Relaxed structures from a DFT study of one He atom in amorphous Al2SiO5

They can include metastable forms, forms that only their symmetry keeps from distorting, and reference structures, such as a clean host or a free molecule. Many lattices were held, and may come from another functional. Learned potentials proposed many of the starting structures, and made any amorphous part.

A cell of the film with one added He (28 Al, 1 He, 70 O and 14 Si atoms), relaxed in r2SCAN+rVV10:
113
Lattice="11.0831 -0.0884 0.2983 -0.0924 10.9986 0.2826 0.3009 0.2823 11.0026" pbc="T T T"
O 2.948 7.466 0.819
Si 1.644 8.422 0.782
O 0.124 1.481 0.949
Si 4.142 6.369 0.958
O 0.305 7.668 1.202
O 4.644 10.979 1.213
Al 6.788 7.766 1.279
O 8.869 10.708 1.349
Al 9.539 1.347 1.401
Al 1.651 1.983 1.413
O 9.47 4.884 1.727
O 5.41 6.95 1.744
O 7.112 3.275 1.849
O 1.911 9.661 1.77
O 3.659 5.179 1.903
Al 9.874 6.782 1.871
O 8.447 7.864 1.859
O 6.561 9.361 2.117
O 1.76 3.545 2.311
O 4.405 2.703 2.522
Al 8.319 9.52 2.452
Si 5.434 10.48 2.547
Si 3.348 3.874 2.712
O 6.415 0.68 2.834
Al 8.521 3.877 2.837
Al 6.045 2.354 2.916
O 2.097 0.968 2.963
O 9.195 2.16 2.98
Al 2.636 10.258 3.199
O 4.292 9.898 3.471
O 9.81 6.626 3.629
Al 0.958 4.229 3.87
O 7.68 5.03 3.869
O 8.818 9.867 4.037
O 1.271 5.911 4.059
O 3.11 4.089 4.309
Al 0.099 7.116 4.338
O 0.733 2.519 4.447
O 10.082 4.074 4.391
O 0.08 8.847 4.409
Si 1.438 0.925 4.551
Al 10.043 2.223 4.562
O 6.581 2.791 4.572
O 10.859 0.327 4.802
Al 9.081 5.557 4.941
O 2.1 10.307 4.937
Si 10.052 9.83 5.028
O 5.278 6.03 5.096
Al 6.569 4.602 5.208
Al 3.903 4.92 5.596
Al 7.118 1.582 5.776
O 3.998 8.248 5.751
O 6.747 8.227 5.782
O 8.908 1.953 5.925
O 6.868 10.877 5.906
O 10.176 6.511 6.026
O 1.951 1.246 6.104
Si 5.323 7.41 6.062
Al 2.564 9.085 6.193
O 5.197 3.966 6.35
O 7.876 5.13 6.294
Si 7.448 9.522 6.474
O 9.21 9.652 6.512
O 2.736 5.316 6.724
O 1.188 8.129 6.864
O 6.537 2.024 7.357
Si 1.18 1.209 7.507
Al 9.31 2.21 7.631
O 5.325 6.895 7.589
Al 10.619 6.994 7.623
Si 5.649 3.307 7.808
O 2.752 9.839 7.814
O 11.146 2.336 7.87
O 0.455 5.669 7.967
O 0.283 10.776 7.976
Al 8.076 5.124 8.089
Si 2.095 5.553 8.135
O 7.424 9.388 8.09
O 9.334 3.853 8.201
Al 1.156 9.138 8.418
Al 9.613 10.111 8.402
O 9.024 0.755 8.522
O 8.939 6.637 8.474
O 4.267 3.062 8.606
O 6.603 4.319 8.569
O 2.128 1.468 8.767
Al 11.044 3.922 8.85
O 10.536 8.399 8.765
O 1.937 4.045 8.902
O 2.731 6.78 8.918
Al 4.465 7.072 9.09
Si 2.916 2.752 9.419
He 6.786 6.352 9.365
Al 3.505 10.014 9.379
O 4.432 0.469 9.46
O 4.832 8.827 9.47
Al 6.537 9.312 9.581
Al 9.07 7.875 9.863
O 9.154 9.708 10.086
O 1.958 9.314 10.155
Al 8.661 0.33 10.33
O 6.785 10.888 10.416
Si 5.559 0.858 10.524
O 10.778 4.196 10.525
O 4.83 6.144 10.491
O 7.336 8.076 10.54
O 6.081 2.355 10.603
O 8.176 4.788 10.574
O 8.793 2.065 10.968
O 2.963 2.58 11.001
O 9.889 6.775 10.982
Al 7.466 3.269 11.082
Si 9.652 5.155 11.085

A cell of the film with one added He (28 Al, 1 He, 70 O and 14 Si atoms), relaxed in r2SCAN+rVV10:
113
Lattice="11.0831 -0.0884 0.2983 -0.0924 10.9986 0.2826 0.3009 0.2823 11.0026" pbc="T T T"
O 2.747 7.204 0.814
Si 1.61 8.353 0.831
O 4.746 0.027 1.012
O 0.136 1.498 1.01
Si 4.109 6.336 0.99
O 0.205 7.757 1.284
Al 6.731 7.786 1.269
O 8.93 10.683 1.388
Al 9.551 1.334 1.459
Al 1.677 1.975 1.453
O 5.239 7.186 1.733
O 9.463 4.873 1.778
O 8.399 7.831 1.844
O 2.045 9.543 1.817
O 7.092 3.275 1.917
Al 9.829 6.769 1.917
O 3.883 5.101 1.984
O 6.59 9.395 2.106
O 1.819 3.552 2.33
Al 8.342 9.487 2.463
O 4.403 2.61 2.636
Si 5.474 10.495 2.6
Si 3.4 3.835 2.774
O 6.485 0.671 2.89
Al 8.52 3.861 2.887
O 2.103 0.923 2.982
O 9.195 2.152 3.033
Al 6.062 2.328 2.996
Al 2.692 10.227 3.246
O 4.354 9.917 3.555
O 9.762 6.633 3.682
He 6.804 7.324 3.699
Al 0.989 4.223 3.891
O 7.686 4.996 3.934
O 1.263 5.918 4.026
O 8.807 9.821 4.066
O 0.756 2.501 4.441
O 3.111 4.095 4.356
O 10.103 4.068 4.441
Al 0.085 7.104 4.357
O 0.075 8.833 4.474
Si 1.437 0.895 4.571
Al 10.061 2.218 4.608
O 6.574 2.788 4.648
O 10.855 0.312 4.813
Al 9.089 5.532 5.002
O 2.115 10.282 4.976
Si 10.04 9.817 5.062
O 5.282 6.031 5.177
Al 6.57 4.597 5.272
Al 3.902 4.918 5.653
O 6.734 8.268 5.85
Al 7.145 1.618 5.856
O 3.994 8.224 5.852
O 8.935 1.946 5.978
O 6.843 10.922 6
O 1.902 1.221 6.139
O 10.206 6.478 6.074
Si 5.341 7.415 6.143
Al 2.558 9.076 6.261
O 5.192 3.959 6.413
O 7.877 5.124 6.353
Si 7.442 9.557 6.527
O 9.197 9.671 6.545
O 2.693 5.294 6.743
O 1.184 8.122 6.938
Si 1.143 1.207 7.55
O 6.69 2.165 7.461
Al 9.247 2.217 7.707
O 5.421 6.902 7.667
Al 10.626 6.992 7.671
O 11.111 2.337 7.921
Si 5.671 3.373 7.896
O 2.731 9.846 7.876
O 0.458 5.676 8.05
O 0.248 10.774 8.041
O 7.443 9.423 8.143
Al 8.048 5.152 8.154
Si 2.103 5.536 8.181
O 9.299 3.864 8.275
O 8.918 6.647 8.512
Al 1.128 9.153 8.475
Al 9.569 10.096 8.464
O 9.014 0.749 8.604
O 4.282 3.031 8.645
O 6.523 4.477 8.657
O 2.118 1.462 8.792
O 10.51 8.401 8.812
Al 11.028 3.918 8.899
O 1.942 4.027 8.941
O 2.811 6.726 8.946
Al 4.538 7.027 9.152
Si 2.919 2.732 9.449
Al 3.493 9.981 9.44
O 4.415 0.441 9.531
O 4.826 8.805 9.53
Al 6.536 9.287 9.62
Al 9.05 7.842 9.912
O 1.945 9.274 10.212
O 9.1 9.672 10.15
Al 8.649 0.312 10.397
O 7.29 7.974 10.523
O 6.767 10.86 10.48
Si 5.551 0.85 10.578
O 6.09 2.348 10.611
O 10.771 4.16 10.581
O 8.166 4.773 10.635
O 4.908 6.112 10.555
O 2.978 2.557 11.032
O 9.903 6.745 11.013
O 8.772 2.045 11.054
Si 9.65 5.131 11.133
Al 7.454 3.26 11.156

A cell of the film with one added He (28 Al, 1 He, 70 O and 14 Si atoms), relaxed in r2SCAN+rVV10:
113
Lattice="10.8393 -0.0528 -0.0692 -0.0423 11.0346 0.3796 -0.0398 0.3741 11.6081" pbc="T T T"
Al 4.519 9.608 0.361
O 4.185 0.285 0.525
O 2.967 8.885 0.536
Si 4.44 4.26 0.63
O 5.69 5.254 0.71
O 6.98 7.524 0.698
O 7.445 0.579 0.844
O 0.268 8.76 0.827
Al 9.788 9.835 0.856
O 10.225 0.449 0.952
Si 0.461 4.018 1.416
Si 1.704 8.96 1.535
O 0.233 5.544 1.71
O 10.095 2.98 1.804
O 5.445 9.477 1.876
O 6.987 2.934 2.038
O 1.759 3.279 1.99
Al 6.959 8.628 1.982
O 8.624 9.258 2.067
Si 7.238 1.386 2.166
Si 10.149 1.417 2.189
O 4.377 3.882 2.262
O 1.554 10.299 2.416
O 2.023 7.735 2.707
Al 4.491 10.912 2.692
O 6.066 0.632 3.048
O 3.305 1.22 3.03
O 8.685 1.224 3.033
Al 3.079 2.956 3.03
Al 6.018 3.89 3.071
Al 0.626 6.58 3.055
Al 1.873 0.185 3.454
O 0.202 1.053 3.58
O 6.727 5.325 3.589
O 7.245 7.912 3.646
O 10.239 7.45 3.687
Al 8.976 8.547 3.693
O 3.655 9.771 3.819
O 4.781 7.052 3.942
Al 3.345 7.999 3.95
O 1.481 5.521 4.141
Si 6.304 6.685 4.291
O 5.516 2.814 4.394
He 9.253 3.905 4.522
Al 9.328 0.587 4.638
O 3.007 3.521 4.788
O 9.009 9.883 4.811
Al 6.015 0.954 4.857
Si 1.901 4.727 5.427
O 7.736 1.158 5.551
O 5.443 10.29 5.577
O 2.082 10.889 5.56
Si 4.459 3.112 5.733
O 2.963 8.246 5.688
Al 3.642 9.948 5.716
O 6.748 6.552 5.883
O 4.7 1.486 6.024
O 5.062 4.547 6.188
O 0.778 4.08 6.38
O 2.75 5.694 6.456
O 10.267 11.164 6.451
Al 9.149 9.678 6.657
O 9.309 7.894 6.764
O 7.457 9.456 6.981
Al 1.073 10.727 7.015
Al 7.514 7.665 7.082
Al 6.519 4.993 7.159
Al 2.173 7.514 7.163
Al 7.603 1.713 7.316
O 3.573 3.023 7.277
Al 5.762 9.871 7.301
O 7.186 3.383 7.351
Al 3.675 1.088 7.482
O 1.074 9.004 7.479
O 3.942 10.325 7.515
O 1.897 0.936 7.685
Al 3.687 4.762 7.687
O 6.324 0.362 7.837
O 0.681 6.58 7.803
O 5.778 8.122 7.892
Al 0.719 4.816 7.982
O 7.69 6.144 8.093
Al 10.497 7.975 8.12
O 8.863 1.135 8.381
O 5.13 5.572 8.38
O 3.303 7.435 8.505
O 9.728 9.717 8.471
Si 4.829 7.165 8.816
O 0.275 3.146 8.944
O 2.305 4.739 8.904
O 4.254 1.166 9.242
Al 1.271 1.67 9.155
O 9.672 4.902 9.243
Si 5.756 0.456 9.369
Si 8.627 6.166 9.443
O 9.559 7.431 9.523
Si 9.624 10.964 9.474
O 0.262 0.428 9.726
O 6.629 1.583 10.041
Si 10.143 3.613 10.099
O 5.324 7.273 10.346
O 2.307 2.412 10.421
O 5.452 10.117 10.522
Al 2.186 4.214 10.559
O 7.655 5.924 10.697
O 9.08 2.723 10.782
Al 8.08 1.325 10.919
Al 3.922 1.868 10.898
O 8.821 10.718 10.932
O 0.463 4.218 11.289
O 4.682 3.323 11.365
Si 6.421 6.714 11.407
O 3.019 5.226 11.677

A cell of the film with one added He (28 Al, 1 He, 70 O and 14 Si atoms), relaxed in r2SCAN+rVV10:
113
Lattice="10.8393 -0.0528 -0.0692 -0.0423 11.0346 0.3796 -0.0398 0.3741 11.6081" pbc="T T T"
Al 4.519 9.605 0.357
O 4.185 0.282 0.523
O 2.965 8.884 0.532
Si 4.449 4.252 0.63
O 5.696 5.25 0.712
O 6.984 7.521 0.698
O 7.447 0.58 0.842
O 0.268 8.764 0.83
Al 9.788 9.839 0.857
O 10.227 0.453 0.952
Si 0.464 4.018 1.417
Si 1.706 8.963 1.535
O 0.242 5.545 1.708
O 10.095 2.984 1.808
O 5.445 9.475 1.873
O 6.988 2.934 2.037
O 1.76 3.276 1.993
Al 6.959 8.627 1.981
O 8.622 9.261 2.066
Si 7.238 1.386 2.165
Si 10.149 1.42 2.189
O 4.381 3.88 2.264
O 1.559 10.303 2.415
O 2.025 7.738 2.707
Al 4.491 10.911 2.69
O 6.066 0.631 3.047
O 3.307 1.219 3.031
O 8.685 1.224 3.032
Al 3.082 2.956 3.031
Al 6.021 3.889 3.074
Al 0.629 6.582 3.054
Al 1.873 0.187 3.455
O 0.202 1.053 3.58
O 6.734 5.322 3.593
O 7.245 7.911 3.644
O 10.238 7.45 3.681
Al 8.976 8.547 3.691
O 3.658 9.769 3.818
O 4.782 7.048 3.94
Al 3.348 7.997 3.95
O 1.487 5.526 4.141
Si 6.306 6.683 4.291
O 5.519 2.813 4.395
Al 9.329 0.586 4.635
O 3.009 3.522 4.788
O 9.01 9.882 4.808
Al 6.016 0.953 4.856
Si 1.904 4.73 5.427
O 7.738 1.157 5.549
O 5.445 10.289 5.577
O 2.083 10.887 5.559
Si 4.46 3.11 5.734
O 2.966 8.245 5.688
Al 3.644 9.947 5.714
O 6.747 6.554 5.883
O 4.699 1.484 6.022
O 5.062 4.546 6.188
O 0.778 4.086 6.378
O 10.269 11.163 6.448
O 2.753 5.696 6.458
Al 9.15 9.678 6.655
O 9.311 7.894 6.759
O 7.459 9.455 6.979
Al 1.074 10.727 7.014
Al 7.517 7.665 7.082
Al 6.52 4.992 7.158
Al 2.178 7.515 7.166
Al 7.605 1.712 7.314
O 3.575 3.022 7.279
O 7.187 3.382 7.349
Al 5.764 9.869 7.3
Al 3.676 1.086 7.482
O 1.077 9.005 7.479
O 3.944 10.323 7.514
O 1.898 0.936 7.683
Al 3.689 4.761 7.687
O 6.326 0.361 7.835
O 0.684 6.581 7.802
O 5.784 8.122 7.897
Al 0.721 4.818 7.981
O 7.694 6.14 8.088
Al 10.498 7.975 8.116
O 8.866 1.137 8.379
O 5.131 5.573 8.38
O 3.307 7.441 8.509
O 9.731 9.72 8.468
Si 4.832 7.165 8.818
O 0.277 3.148 8.944
O 2.307 4.742 8.904
O 4.257 1.164 9.241
Al 1.273 1.672 9.153
O 9.678 4.907 9.247
Si 5.759 0.454 9.366
Si 8.626 6.167 9.44
O 9.551 7.436 9.515
Si 9.627 10.965 9.472
O 0.265 0.43 9.726
O 6.632 1.582 10.037
Si 10.146 3.614 10.099
O 5.324 7.27 10.35
O 2.312 2.413 10.418
O 5.454 10.114 10.52
Al 2.188 4.214 10.558
O 7.656 5.922 10.694
He 1.313 7.119 10.677
O 9.081 2.725 10.781
Al 8.081 1.327 10.918
Al 3.926 1.866 10.896
O 8.823 10.72 10.931
O 0.466 4.216 11.291
O 4.694 3.314 11.368
Si 6.424 6.712 11.408
O 3.028 5.216 11.678

A cell of the film with one added He (28 Al, 1 He, 70 O and 14 Si atoms), relaxed in r2SCAN+rVV10:
113
Lattice="10.8393 -0.0528 -0.0692 -0.0423 11.0346 0.3796 -0.0398 0.3741 11.6081" pbc="T T T"
Al 4.52 9.607 0.36
O 4.188 0.284 0.525
O 2.966 8.887 0.531
Si 4.442 4.259 0.63
O 5.691 5.254 0.712
O 6.972 7.53 0.688
O 7.447 0.578 0.844
O 0.268 8.763 0.826
Al 9.788 9.838 0.856
O 10.225 0.452 0.952
Si 0.48 4.011 1.412
Si 1.706 8.963 1.531
He 8.495 5.292 1.665
O 0.282 5.542 1.697
O 10.105 2.986 1.81
O 5.443 9.475 1.877
O 6.984 2.931 2.04
O 1.77 3.255 1.982
Al 6.958 8.626 1.98
O 8.622 9.256 2.064
Si 7.239 1.383 2.167
Si 10.153 1.421 2.189
O 4.377 3.882 2.263
O 1.557 10.303 2.412
O 2.026 7.741 2.705
Al 4.493 10.909 2.692
O 6.07 0.626 3.05
O 3.312 1.214 3.035
O 8.688 1.227 3.032
Al 3.086 2.949 3.032
Al 0.638 6.579 3.048
Al 6.013 3.883 3.076
Al 1.876 0.183 3.454
O 0.204 1.049 3.58
O 6.718 5.312 3.613
O 7.246 7.901 3.639
O 10.236 7.438 3.671
Al 8.977 8.539 3.688
O 3.654 9.77 3.82
O 4.78 7.052 3.938
Al 3.345 7.999 3.949
O 1.49 5.524 4.139
Si 6.3 6.682 4.294
O 5.508 2.805 4.393
Al 9.329 0.581 4.633
O 3.006 3.517 4.789
O 9.011 9.876 4.806
Al 6.014 0.949 4.858
Si 1.902 4.726 5.425
O 7.737 1.153 5.548
O 5.441 10.286 5.579
O 2.082 10.886 5.561
Si 4.456 3.105 5.736
O 2.962 8.243 5.687
Al 3.642 9.945 5.717
O 6.739 6.557 5.886
O 4.703 1.482 6.031
O 5.06 4.541 6.189
O 0.774 4.083 6.375
O 10.267 11.16 6.447
O 2.751 5.692 6.456
Al 9.149 9.675 6.654
O 9.309 7.891 6.761
O 7.457 9.454 6.978
Al 1.071 10.724 7.013
Al 7.514 7.665 7.082
Al 6.519 4.991 7.157
Al 2.172 7.511 7.162
Al 7.605 1.71 7.313
O 3.568 3.019 7.278
O 7.187 3.38 7.348
Al 5.763 9.868 7.303
Al 3.674 1.083 7.485
O 1.073 9.001 7.476
O 3.942 10.321 7.517
O 1.896 0.932 7.684
Al 3.689 4.759 7.685
O 6.327 0.359 7.838
O 0.68 6.577 7.802
O 5.782 8.123 7.901
Al 0.72 4.814 7.979
O 7.694 6.139 8.085
Al 10.496 7.973 8.118
O 8.865 1.135 8.378
O 5.129 5.573 8.379
O 3.301 7.437 8.503
O 9.728 9.716 8.469
Si 4.826 7.165 8.815
O 0.274 3.146 8.941
O 2.306 4.738 8.902
O 4.257 1.164 9.242
Al 1.271 1.669 9.153
O 9.67 4.902 9.249
Si 5.76 0.455 9.369
Si 8.623 6.165 9.438
O 9.555 7.43 9.519
Si 9.624 10.963 9.472
O 0.262 0.428 9.726
O 6.631 1.584 10.04
Si 10.145 3.611 10.098
O 2.31 2.411 10.416
O 5.305 7.272 10.35
O 5.456 10.116 10.523
Al 2.191 4.212 10.556
O 7.64 5.929 10.682
O 9.082 2.722 10.784
Al 8.081 1.325 10.92
Al 3.925 1.866 10.898
O 8.821 10.718 10.931
O 0.469 4.211 11.286
O 4.684 3.321 11.366
Si 6.411 6.718 11.403
O 3.021 5.223 11.676

A cell of the film with one added He (28 Al, 1 He, 70 O and 14 Si atoms), relaxed in r2SCAN+rVV10:
113
Lattice="10.8393 -0.0528 -0.0692 -0.0423 11.0346 0.3796 -0.0398 0.3741 11.6081" pbc="T T T"
Al 4.53 9.603 0.371
O 4.181 0.28 0.524
Si 4.438 4.258 0.63
O 2.993 8.863 0.583
O 5.687 5.252 0.708
O 6.97 7.527 0.696
O 7.451 0.575 0.846
O 0.283 8.758 0.819
Al 9.801 9.832 0.855
O 10.23 0.448 0.953
Si 0.462 4.016 1.415
Si 1.71 8.948 1.552
O 0.236 5.543 1.707
O 10.094 2.981 1.805
O 5.463 9.489 1.881
O 6.985 2.934 2.031
O 1.759 3.272 1.987
Al 6.969 8.629 1.983
O 8.636 9.251 2.065
Si 7.238 1.387 2.164
Si 10.148 1.418 2.188
O 4.376 3.882 2.263
O 1.542 10.287 2.43
O 2.018 7.724 2.724
Al 4.494 10.911 2.692
O 6.065 0.637 3.048
O 3.304 1.216 3.027
O 8.684 1.226 3.033
Al 3.079 2.953 3.028
Al 6.019 3.889 3.069
Al 0.623 6.569 3.061
Al 1.869 0.187 3.455
O 0.2 1.055 3.581
O 6.737 5.32 3.591
O 7.251 7.909 3.645
O 10.238 7.443 3.691
Al 8.981 8.544 3.694
O 3.661 9.766 3.815
O 4.787 7.045 3.936
Al 3.352 7.994 3.949
O 1.472 5.501 4.138
Si 6.31 6.681 4.289
O 5.519 2.815 4.393
Al 9.327 0.587 4.635
O 3.009 3.514 4.787
O 9.008 9.882 4.809
Al 6.017 0.953 4.855
Si 1.899 4.715 5.426
O 7.736 1.157 5.55
O 5.446 10.288 5.575
O 2.084 10.886 5.557
Si 4.461 3.11 5.731
O 2.971 8.241 5.685
Al 3.645 9.946 5.711
O 6.748 6.553 5.882
O 4.7 1.485 6.021
O 5.06 4.547 6.187
O 0.778 4.07 6.381
O 10.267 11.165 6.448
O 2.747 5.689 6.451
Al 9.149 9.678 6.657
O 9.307 7.893 6.759
O 7.458 9.457 6.986
Al 1.072 10.724 7.008
Al 7.513 7.666 7.082
Al 6.52 4.993 7.158
Al 2.173 7.507 7.154
Al 7.601 1.711 7.315
O 3.574 3.021 7.276
O 7.185 3.382 7.35
Al 5.762 9.871 7.299
Al 3.674 1.086 7.479
O 1.07 8.997 7.46
O 3.942 10.324 7.509
O 1.895 0.935 7.679
Al 3.689 4.761 7.684
O 6.321 0.362 7.837
O 0.68 6.574 7.8
O 5.777 8.122 7.891
Al 0.723 4.811 7.98
O 7.69 6.144 8.092
Al 10.496 7.97 8.113
O 8.858 1.131 8.38
O 5.131 5.571 8.379
O 3.302 7.429 8.497
O 9.737 9.718 8.468
Si 4.828 7.163 8.812
O 0.273 3.151 8.942
O 2.308 4.737 8.903
Al 1.269 1.674 9.147
O 4.252 1.163 9.24
O 9.664 4.902 9.251
Si 5.753 0.452 9.369
Si 8.624 6.168 9.443
O 9.558 7.432 9.518
Si 9.624 10.963 9.473
O 0.258 0.439 9.726
He 2.375 9.745 9.735
O 6.626 1.575 10.046
Si 10.141 3.612 10.1
O 5.316 7.272 10.345
O 2.306 2.411 10.416
O 5.446 10.111 10.52
Al 2.186 4.212 10.558
O 7.65 5.931 10.696
O 9.08 2.716 10.781
Al 8.081 1.318 10.919
Al 3.919 1.863 10.896
O 8.825 10.712 10.933
O 0.463 4.215 11.288
O 4.677 3.318 11.367
Si 6.414 6.716 11.406
O 3.017 5.224 11.677

A cell of the film with one added He (28 Al, 1 He, 70 O and 14 Si atoms), relaxed in r2SCAN+rVV10:
113
Lattice="10.8393 -0.0528 -0.0692 -0.0423 11.0346 0.3796 -0.0398 0.3741 11.6081" pbc="T T T"
Al 4.538 9.589 0.357
O 4.184 0.264 0.511
O 2.99 8.858 0.527
Si 4.451 4.251 0.62
O 5.718 5.223 0.672
O 6.928 7.539 0.718
O 7.471 0.564 0.842
O 0.289 8.744 0.817
Al 9.809 9.818 0.847
O 10.24 0.435 0.94
Si 0.482 4.012 1.398
Si 1.726 8.946 1.523
O 0.254 5.537 1.694
O 10.118 2.971 1.788
O 5.458 9.489 1.881
O 7.002 2.929 2.02
O 1.783 3.273 1.967
Al 6.969 8.64 1.998
O 8.644 9.242 2.059
Si 7.257 1.382 2.156
Si 10.169 1.408 2.174
O 4.393 3.894 2.258
O 1.574 10.291 2.396
O 2.044 7.726 2.7
Al 4.503 10.913 2.679
O 6.083 0.631 3.037
O 3.323 1.216 3.013
O 8.706 1.226 3.023
Al 3.098 2.953 3.014
Al 0.648 6.57 3.04
Al 6.039 3.887 3.058
Al 1.895 0.173 3.438
O 0.224 1.043 3.563
O 6.753 5.321 3.579
O 10.263 7.441 3.677
O 7.267 7.911 3.653
Al 9.001 8.537 3.687
O 3.664 9.771 3.808
O 4.806 7.05 3.934
Al 3.368 7.995 3.937
O 1.502 5.505 4.119
Si 6.328 6.678 4.286
O 5.54 2.81 4.38
Al 9.349 0.584 4.624
Al 6.034 0.946 4.844
O 3.029 3.51 4.773
O 9.03 9.879 4.797
Si 1.922 4.714 5.406
O 7.754 1.147 5.537
O 2.099 10.883 5.546
O 5.46 10.281 5.564
Si 4.482 3.104 5.717
O 2.986 8.239 5.674
Al 3.658 9.944 5.704
O 6.771 6.54 5.879
O 4.715 1.478 6.005
O 5.08 4.542 6.171
O 0.798 4.063 6.355
O 2.766 5.683 6.437
O 10.286 11.163 6.437
Al 9.165 9.677 6.644
O 9.324 7.89 6.745
O 7.474 9.453 6.974
Al 1.09 10.723 6.999
Al 6.542 4.993 7.142
Al 2.193 7.504 7.144
Al 7.531 7.663 7.077
Al 7.618 1.705 7.301
O 3.597 3.015 7.264
O 7.207 3.378 7.321
Al 5.777 9.867 7.288
Al 3.694 1.084 7.47
O 1.095 8.997 7.456
O 3.956 10.321 7.502
O 1.913 0.936 7.665
Al 3.71 4.756 7.666
O 6.333 0.358 7.826
O 0.699 6.567 7.774
O 5.79 8.121 7.877
Al 0.75 4.804 7.954
O 7.704 6.153 8.104
Al 10.523 7.969 8.091
O 8.874 1.123 8.368
O 5.146 5.573 8.358
O 9.751 9.714 8.449
O 3.316 7.429 8.49
Si 4.843 7.162 8.799
O 0.281 3.155 8.921
O 2.328 4.73 8.885
Al 1.276 1.674 9.127
O 4.27 1.157 9.233
O 9.663 4.901 9.254
Si 5.768 0.436 9.361
Si 8.654 6.189 9.446
O 9.61 7.436 9.505
Si 9.641 10.955 9.458
O 0.278 0.429 9.706
He 6.633 3.968 9.884
O 6.652 1.543 10.044
Si 10.153 3.611 10.087
O 5.334 7.265 10.33
O 2.311 2.407 10.397
Al 2.205 4.21 10.543
O 5.455 10.095 10.508
O 7.711 6.006 10.725
O 9.103 2.702 10.768
Al 8.107 1.302 10.915
Al 3.913 1.845 10.888
O 8.846 10.697 10.92
O 0.481 4.213 11.272
O 4.666 3.291 11.384
Si 6.427 6.728 11.405
O 3.039 5.228 11.656

A cell of the film with one added He (28 Al, 1 He, 70 O and 14 Si atoms), relaxed in r2SCAN+rVV10:
113
Lattice="10.8393 -0.0528 -0.0692 -0.0423 11.0346 0.3796 -0.0398 0.3741 11.6081" pbc="T T T"
Al 4.513 9.602 0.397
O 4.181 0.279 0.561
O 2.961 8.88 0.57
Si 4.435 4.254 0.663
O 5.686 5.247 0.743
O 6.975 7.516 0.736
O 7.442 0.574 0.88
O 0.262 8.754 0.864
Al 9.782 9.829 0.893
O 10.22 0.443 0.988
Si 0.457 4.012 1.449
Si 1.699 8.956 1.57
O 0.234 5.539 1.743
O 10.092 2.974 1.839
O 5.439 9.471 1.913
O 1.756 3.271 2.022
Al 6.953 8.622 2.019
O 6.984 2.929 2.074
O 8.617 9.252 2.104
Si 7.234 1.381 2.202
Si 10.145 1.411 2.225
O 4.371 3.877 2.296
O 1.549 10.296 2.45
O 2.018 7.731 2.743
Al 4.487 10.907 2.727
O 6.062 0.627 3.084
O 3.302 1.215 3.066
O 8.681 1.218 3.069
Al 3.074 2.951 3.064
Al 6.011 3.884 3.105
Al 0.623 6.575 3.088
Al 1.87 0.179 3.49
O 0.198 1.046 3.615
O 6.717 5.32 3.624
O 10.233 7.442 3.719
O 7.24 7.905 3.683
Al 8.971 8.54 3.728
O 3.647 9.768 3.855
O 4.775 7.05 3.981
Al 3.338 7.995 3.987
O 1.479 5.517 4.174
Si 6.297 6.679 4.328
O 5.508 2.808 4.427
He 9.148 3.931 4.532
Al 9.322 0.578 4.672
O 3.003 3.516 4.822
O 9.005 9.875 4.846
Al 6.012 0.949 4.893
Si 1.897 4.723 5.461
O 7.731 1.152 5.585
O 5.437 10.286 5.612
O 2.077 10.885 5.597
O 2.956 8.242 5.724
Si 4.453 3.105 5.768
Al 3.637 9.944 5.752
O 6.742 6.544 5.92
O 4.703 1.483 6.066
O 5.056 4.539 6.225
O 0.775 4.078 6.415
O 2.747 5.691 6.49
O 10.262 11.157 6.486
Al 9.144 9.671 6.694
O 9.303 7.886 6.798
O 7.451 9.448 7.013
Al 1.067 10.722 7.05
Al 7.508 7.659 7.117
Al 6.514 4.987 7.196
Al 2.169 7.509 7.201
O 3.562 3.016 7.31
Al 5.757 9.865 7.336
Al 7.598 1.706 7.352
O 7.181 3.377 7.388
Al 3.67 1.083 7.518
O 1.068 8.999 7.515
O 3.937 10.32 7.55
O 1.892 0.929 7.721
Al 3.682 4.755 7.721
O 0.677 6.574 7.838
O 6.322 0.353 7.875
O 5.772 8.117 7.927
Al 0.713 4.81 8.016
O 7.684 6.139 8.13
Al 10.492 7.968 8.155
O 8.859 1.13 8.416
O 5.122 5.567 8.416
O 3.298 7.433 8.545
O 9.72 9.71 8.506
O 2.299 4.733 8.938
Si 4.824 7.16 8.851
O 0.269 3.139 8.978
Al 1.265 1.663 9.19
O 4.251 1.16 9.277
O 9.666 4.896 9.276
Si 5.752 0.449 9.405
Si 8.622 6.16 9.478
Si 9.618 10.957 9.509
O 9.556 7.424 9.558
O 0.257 0.421 9.761
O 6.625 1.576 10.077
Si 10.138 3.607 10.133
O 5.323 7.268 10.381
O 2.302 2.406 10.455
Al 2.181 4.208 10.593
O 5.446 10.11 10.558
O 7.653 5.918 10.733
O 9.074 2.719 10.818
Al 3.918 1.861 10.932
Al 8.076 1.32 10.956
O 8.816 10.712 10.968
O 0.458 4.212 11.323
O 4.677 3.316 11.399
Si 6.418 6.708 11.443
O 3.014 5.22 11.71
